Relaxed surfaces of La4N3F (R-3m)

Miller indices refer to the conventional cell with roughly a = 3.7 Å, c = 37.0 Å. A slab's termination, or an adsorbate's site, needn't be the most stable one. Unless it was free, the lattice is the bulk crystal's, which may come from another functional.

A (0001) slab (1 F, 4 La and 3 N atoms), relaxed in RPBE with the first 5 atoms held:
8
Lattice="3.7667 0 0 -1.8833 3.262 0 0 0 26.3434" pbc="T T F"
F 0 0 7.019
La 1.883 1.087 8.296
N 0 2.175 9.557
La 0 0 11.336
N 1.883 1.087 12.826
La 0 2.175 14.302
N 0 0 16.15
La 1.883 1.087 17.244

A (0001) slab with N added as an adsorbate (3 F, 12 La and 10 N atoms), relaxed in RPBE with the first 15 atoms held:
25
Lattice="0 6.5241 0 -5.65 3.262 0 0 0 26.3434" pbc="T T F"
F 0 0 7.019
F -1.883 3.262 7.019
F -3.767 6.524 7.019
La -1.883 1.087 8.296
La -3.767 4.349 8.296
La 0 4.349 8.296
N -3.767 2.175 9.557
N 0 2.175 9.557
N -1.883 5.437 9.557
La 0 0 11.336
La -1.883 3.262 11.336
La -3.767 6.524 11.336
N -1.883 1.087 12.826
N -3.767 4.349 12.826
N 0 4.349 12.826
La 0 2.169 14.283
La -1.883 5.432 14.316
La -3.767 8.694 14.316
N 0 0.109 16.042
N -1.785 3.198 16.044
N -3.865 6.46 16.044
La -1.744 1.163 17.354
La 0 4.184 17.356
La -3.906 4.425 17.354
N 0 2.169 18.415
